Relaxed structures from a DFT study of AlBr2Cl adsorbed on Al-terminated Al3Ti(110)

They can include metastable forms and reference structures, such as a clean host or a free molecule. Learned potentials proposed many of the starting structures, and made any amorphous part.

A slab (Al67Br2ClTi18), relaxed in rev-vdW-DF2 with the first 48 atoms held:
88
Lattice="10.842 0 0 -2.7105 12.9145 0 0 0 25" pbc="T T F"
Al 1.355 2.152 6
Al 4.066 2.152 6
Al 6.776 2.152 6
Al 9.487 2.152 6
Al -1.355 6.457 6
Al 1.355 6.457 6
Al 4.066 6.457 6
Al 6.776 6.457 6
Al -1.355 10.762 6
Al 1.355 10.762 6
Al 4.066 10.762 6
Al 6.776 10.762 6
Al 0 0 7.355
Ti 2.711 0 7.355
Al 5.421 0 7.355
Ti 8.132 0 7.355
Ti 0 4.305 7.355
Al 2.71 4.305 7.355
Ti 5.421 4.305 7.355
Al 8.132 4.305 7.355
Al 0 8.61 7.355
Ti 2.711 8.61 7.355
Al 5.421 8.61 7.355
Ti 8.131 8.61 7.355
Al 1.355 2.152 8.71
Al 4.066 2.152 8.71
Al 6.776 2.152 8.71
Al 9.487 2.152 8.71
Al -1.355 6.457 8.71
Al 1.355 6.457 8.71
Al 4.066 6.457 8.71
Al 6.776 6.457 8.71
Al -1.355 10.762 8.71
Al 1.355 10.762 8.71
Al 4.066 10.762 8.71
Al 6.776 10.762 8.71
Ti 0 0 10.066
Al 2.711 0 10.066
Ti 5.421 0 10.066
Al 8.132 0 10.066
Al 0 4.305 10.066
Ti 2.71 4.305 10.066
Al 5.421 4.305 10.066
Ti 8.132 4.305 10.066
Ti 0 8.61 10.066
Al 2.711 8.61 10.066
Ti 5.421 8.61 10.066
Al 8.131 8.61 10.066
Al 1.351 2.149 11.409
Al 4.062 2.154 11.411
Al 6.774 2.155 11.411
Al 9.484 2.152 11.411
Al -1.353 6.457 11.377
Al 1.356 6.455 11.405
Al 4.068 6.459 11.387
Al 6.782 6.461 11.424
Al -1.353 10.761 11.379
Al 1.356 10.764 11.404
Al 4.068 10.761 11.383
Al 6.781 10.756 11.424
Ti -0.001 4.305 12.783
Ti 5.409 4.315 12.778
Ti 2.72 8.61 12.768
Ti 8.153 8.61 12.812
Ti -0.001 12.909 12.781
Ti 5.411 12.908 12.781
Al 0.031 8.615 12.907
Al 5.413 0.018 12.966
Al 2.702 4.294 12.964
Al 8.124 4.332 12.986
Al 5.432 8.61 12.966
Al 8.123 12.886 12.991
Al -1.31 6.465 13.998
Al 4.04 6.451 14.027
Al -1.305 10.757 14.005
Al 4.035 10.773 14.02
Al 9.477 2.143 14.066
Al 1.347 2.151 14.063
Al 4.063 2.156 14.067
Al 6.773 2.162 14.066
Al 1.364 6.469 14.063
Al 1.365 10.754 14.062
Al 6.749 6.437 14.169
Al 6.742 10.781 14.169
Al 8.184 8.639 15.536
Cl 6.829 10.35 16.488
Br 6.927 6.746 16.682
Br -0.782 8.839 16.938

A slab (Al67Br2ClTi18), relaxed in rev-vdW-DF2 with the first 48 atoms held:
88
Lattice="10.842 0 0 -2.7105 12.9145 0 0 0 25" pbc="T T F"
Al 1.355 2.152 6
Al 4.066 2.152 6
Al 6.776 2.152 6
Al 9.487 2.152 6
Al -1.355 6.457 6
Al 1.355 6.457 6
Al 4.066 6.457 6
Al 6.776 6.457 6
Al -1.355 10.762 6
Al 1.355 10.762 6
Al 4.066 10.762 6
Al 6.776 10.762 6
Al 0 0 7.355
Ti 2.711 0 7.355
Al 5.421 0 7.355
Ti 8.132 0 7.355
Ti 0 4.305 7.355
Al 2.71 4.305 7.355
Ti 5.421 4.305 7.355
Al 8.132 4.305 7.355
Al 0 8.61 7.355
Ti 2.711 8.61 7.355
Al 5.421 8.61 7.355
Ti 8.131 8.61 7.355
Al 1.355 2.152 8.71
Al 4.066 2.152 8.71
Al 6.776 2.152 8.71
Al 9.487 2.152 8.71
Al -1.355 6.457 8.71
Al 1.355 6.457 8.71
Al 4.066 6.457 8.71
Al 6.776 6.457 8.71
Al -1.355 10.762 8.71
Al 1.355 10.762 8.71
Al 4.066 10.762 8.71
Al 6.776 10.762 8.71
Ti 0 0 10.066
Al 2.711 0 10.066
Ti 5.421 0 10.066
Al 8.132 0 10.066
Al 0 4.305 10.066
Ti 2.71 4.305 10.066
Al 5.421 4.305 10.066
Ti 8.132 4.305 10.066
Ti 0 8.61 10.066
Al 2.711 8.61 10.066
Ti 5.421 8.61 10.066
Al 8.131 8.61 10.066
Al 1.361 2.148 11.422
Al 4.067 2.153 11.379
Al 6.776 2.154 11.407
Al 9.488 2.151 11.385
Al 1.352 6.457 11.411
Al 4.061 6.453 11.409
Al 6.772 6.458 11.411
Al 9.484 6.46 11.411
Al -1.35 10.768 11.426
Al 1.357 10.763 11.377
Al 4.067 10.759 11.401
Al 6.779 10.764 11.385
Ti 2.732 0 12.812
Ti -0.011 4.299 12.778
Ti 5.42 4.3 12.781
Ti 2.709 8.61 12.783
Ti 8.12 8.62 12.78
Ti 5.43 12.913 12.768
Al 2.742 12.911 12.907
Al 2.702 4.275 12.982
Al 8.124 4.318 12.968
Al -0.008 8.635 12.995
Al 5.412 8.594 12.962
Al -2.7 12.911 12.965
Al 4.113 2.144 14.001
Al 9.461 2.159 14.025
Al 1.403 10.768 14.004
Al 6.745 10.752 14.021
Al 6.786 2.142 14.065
Al 1.346 6.445 14.066
Al 4.056 6.454 14.063
Al 6.774 6.46 14.067
Al 9.483 6.463 14.066
Al 4.075 10.771 14.058
Al 1.328 2.17 14.165
Al -1.39 10.74 14.171
Al 0.05 12.884 15.534
Cl -1.308 11.179 16.49
Br 1.509 1.871 16.678
Br 1.923 12.677 16.939

A slab (Al67Br2ClTi18), relaxed in rev-vdW-DF2 with the first 48 atoms held:
88
Lattice="10.842 0 0 -2.7105 12.9145 0 0 0 25" pbc="T T F"
Al 1.355 2.152 6
Al 4.066 2.152 6
Al 6.776 2.152 6
Al 9.487 2.152 6
Al -1.355 6.457 6
Al 1.355 6.457 6
Al 4.066 6.457 6
Al 6.776 6.457 6
Al -1.355 10.762 6
Al 1.355 10.762 6
Al 4.066 10.762 6
Al 6.776 10.762 6
Al 0 0 7.355
Ti 2.711 0 7.355
Al 5.421 0 7.355
Ti 8.132 0 7.355
Ti 0 4.305 7.355
Al 2.71 4.305 7.355
Ti 5.421 4.305 7.355
Al 8.132 4.305 7.355
Al 0 8.61 7.355
Ti 2.711 8.61 7.355
Al 5.421 8.61 7.355
Ti 8.131 8.61 7.355
Al 1.355 2.152 8.71
Al 4.066 2.152 8.71
Al 6.776 2.152 8.71
Al 9.487 2.152 8.71
Al -1.355 6.457 8.71
Al 1.355 6.457 8.71
Al 4.066 6.457 8.71
Al 6.776 6.457 8.71
Al -1.355 10.762 8.71
Al 1.355 10.762 8.71
Al 4.066 10.762 8.71
Al 6.776 10.762 8.71
Ti 0 0 10.066
Al 2.711 0 10.066
Ti 5.421 0 10.066
Al 8.132 0 10.066
Al 0 4.305 10.066
Ti 2.71 4.305 10.066
Al 5.421 4.305 10.066
Ti 8.132 4.305 10.066
Ti 0 8.61 10.066
Al 2.711 8.61 10.066
Ti 5.421 8.61 10.066
Al 8.131 8.61 10.066
Al 9.482 2.147 11.426
Al 1.353 2.151 11.385
Al 4.064 2.155 11.401
Al 6.774 2.152 11.377
Al -1.352 6.454 11.411
Al 1.359 6.456 11.411
Al 4.07 6.462 11.409
Al 6.78 6.457 11.411
Al -1.357 10.763 11.385
Al 1.355 10.761 11.407
Al 4.064 10.762 11.379
Al 6.771 10.766 11.422
Ti 2.701 0.001 12.768
Ti 8.11 0 12.812
Ti 0.011 4.294 12.78
Ti 5.423 4.304 12.783
Ti 2.712 8.614 12.781
Ti 8.142 8.615 12.778
Al 5.389 0.003 12.907
Al 10.831 0.004 12.965
Al 2.72 4.32 12.962
Al 8.14 4.28 12.995
Al 0.007 8.596 12.968
Al 5.429 8.64 12.982
Al 6.728 2.147 14.003
Al 1.386 2.163 14.022
Al -1.33 10.755 14.025
Al 4.018 10.769 14.001
Al 4.057 2.143 14.059
Al -1.352 6.451 14.066
Al 1.357 6.454 14.067
Al 4.075 6.46 14.063
Al 6.786 6.469 14.066
Al 1.346 10.772 14.066
Al 9.521 2.174 14.171
Al 6.804 10.745 14.165
Al 8.082 0.029 15.535
Cl 9.434 1.738 16.49
Br 6.631 11.047 16.678
Br 6.206 0.223 16.938

A slab (Al67Br2ClTi18), relaxed in rev-vdW-DF2 with the first 48 atoms held:
88
Lattice="10.842 0 0 -2.7105 12.9145 0 0 0 25" pbc="T T F"
Al 1.355 2.152 6
Al 4.066 2.152 6
Al 6.776 2.152 6
Al 9.487 2.152 6
Al -1.355 6.457 6
Al 1.355 6.457 6
Al 4.066 6.457 6
Al 6.776 6.457 6
Al -1.355 10.762 6
Al 1.355 10.762 6
Al 4.066 10.762 6
Al 6.776 10.762 6
Al 0 0 7.355
Ti 2.711 0 7.355
Al 5.421 0 7.355
Ti 8.132 0 7.355
Ti 0 4.305 7.355
Al 2.71 4.305 7.355
Ti 5.421 4.305 7.355
Al 8.132 4.305 7.355
Al 0 8.61 7.355
Ti 2.711 8.61 7.355
Al 5.421 8.61 7.355
Ti 8.131 8.61 7.355
Al 1.355 2.152 8.71
Al 4.066 2.152 8.71
Al 6.776 2.152 8.71
Al 9.487 2.152 8.71
Al -1.355 6.457 8.71
Al 1.355 6.457 8.71
Al 4.066 6.457 8.71
Al 6.776 6.457 8.71
Al -1.355 10.762 8.71
Al 1.355 10.762 8.71
Al 4.066 10.762 8.71
Al 6.776 10.762 8.71
Ti 0 0 10.066
Al 2.711 0 10.066
Ti 5.421 0 10.066
Al 8.132 0 10.066
Al 0 4.305 10.066
Ti 2.71 4.305 10.066
Al 5.421 4.305 10.066
Ti 8.132 4.305 10.066
Ti 0 8.61 10.066
Al 2.711 8.61 10.066
Ti 5.421 8.61 10.066
Al 8.131 8.61 10.066
Al 1.358 2.15 11.41
Al 4.07 2.151 11.41
Al 6.78 2.157 11.408
Al 9.49 2.152 11.41
Al 1.353 6.459 11.383
Al 4.065 6.456 11.406
Al 6.774 6.458 11.378
Al 9.481 6.462 11.423
Al -1.361 10.758 11.426
Al 1.353 10.76 11.386
Al 4.065 10.764 11.405
Al 6.774 10.761 11.376
Ti 8.132 0.002 12.781
Ti 0.011 4.31 12.777
Ti 5.422 4.308 12.78
Ti 2.701 8.61 12.77
Ti 8.107 8.609 12.818
Ti 0.012 12.905 12.777
Al 5.389 8.607 12.913
Al 5.429 0.013 12.964
Al 2.717 4.288 12.967
Al 8.14 4.331 12.981
Al -0.012 8.611 12.971
Al -2.702 12.891 12.985
Al 1.382 6.448 14.022
Al 6.726 6.454 13.998
Al 1.38 10.771 14.025
Al 6.728 10.764 13.995
Al 1.359 2.144 14.066
Al 4.068 2.149 14.067
Al 6.784 2.155 14.063
Al 9.497 2.164 14.066
Al 4.055 6.464 14.063
Al 4.055 10.754 14.062
Al -1.327 6.438 14.167
Al -1.328 10.785 14.171
Al 8.04 8.607 15.547
Br 9.398 6.745 16.666
Br -1.475 10.484 16.673
Cl 6.294 8.582 16.843

A slab (Al67Br2ClTi18), relaxed in rev-vdW-DF2 with the first 48 atoms held:
88
Lattice="10.842 0 0 -2.7105 12.9145 0 0 0 25" pbc="T T F"
Al 1.355 2.152 6
Al 4.066 2.152 6
Al 6.776 2.152 6
Al 9.487 2.152 6
Al -1.355 6.457 6
Al 1.355 6.457 6
Al 4.066 6.457 6
Al 6.776 6.457 6
Al -1.355 10.762 6
Al 1.355 10.762 6
Al 4.066 10.762 6
Al 6.776 10.762 6
Al 0 0 7.355
Ti 2.711 0 7.355
Al 5.421 0 7.355
Ti 8.132 0 7.355
Ti 0 4.305 7.355
Al 2.71 4.305 7.355
Ti 5.421 4.305 7.355
Al 8.132 4.305 7.355
Al 0 8.61 7.355
Ti 2.711 8.61 7.355
Al 5.421 8.61 7.355
Ti 8.131 8.61 7.355
Al 1.355 2.152 8.71
Al 4.066 2.152 8.71
Al 6.776 2.152 8.71
Al 9.487 2.152 8.71
Al -1.355 6.457 8.71
Al 1.355 6.457 8.71
Al 4.066 6.457 8.71
Al 6.776 6.457 8.71
Al -1.355 10.762 8.71
Al 1.355 10.762 8.71
Al 4.066 10.762 8.71
Al 6.776 10.762 8.71
Ti 0 0 10.066
Al 2.711 0 10.066
Ti 5.421 0 10.066
Al 8.132 0 10.066
Al 0 4.305 10.066
Ti 2.71 4.305 10.066
Al 5.421 4.305 10.066
Ti 8.132 4.305 10.066
Ti 0 8.61 10.066
Al 2.711 8.61 10.066
Ti 5.421 8.61 10.066
Al 8.131 8.61 10.066
Al 4.068 2.148 11.387
Al 1.355 2.156 11.408
Al 6.776 2.155 11.372
Al 9.485 2.162 11.407
Al -1.352 6.46 11.414
Al 1.355 6.459 11.375
Al 4.063 6.456 11.41
Al 6.776 6.459 11.398
Al -1.356 10.762 11.414
Al 1.352 10.757 11.41
Al 4.065 10.759 11.409
Al 6.775 10.765 11.41
Ti 2.713 0.005 12.789
Ti 8.122 0.006 12.768
Ti 0.001 4.305 12.797
Ti 5.426 4.3 12.767
Ti 2.709 8.602 12.781
Ti 8.122 8.605 12.782
Al 2.728 4.274 12.909
Al 0.002 0.025 13.02
Al 8.129 4.3 12.951
Al -0.005 8.582 12.976
Al 5.415 8.613 12.97
Al 2.706 12.883 12.956
Al 4.09 2.143 14.028
Al 6.746 2.14 14.005
Al 1.395 6.438 13.993
Al 6.757 6.458 14.046
Al 9.445 2.111 14.124
Al 1.41 2.172 14.123
Al 4.072 6.442 14.064
Al 9.46 6.489 14.141
Al -1.361 10.753 14.069
Al 1.345 10.758 14.067
Al 4.067 10.762 14.066
Al 6.773 10.765 14.064
Al -0.084 4.235 15.47
Cl 1.645 3.249 16.537
Br 9.103 2.642 16.602
Br -0.803 6.239 16.74
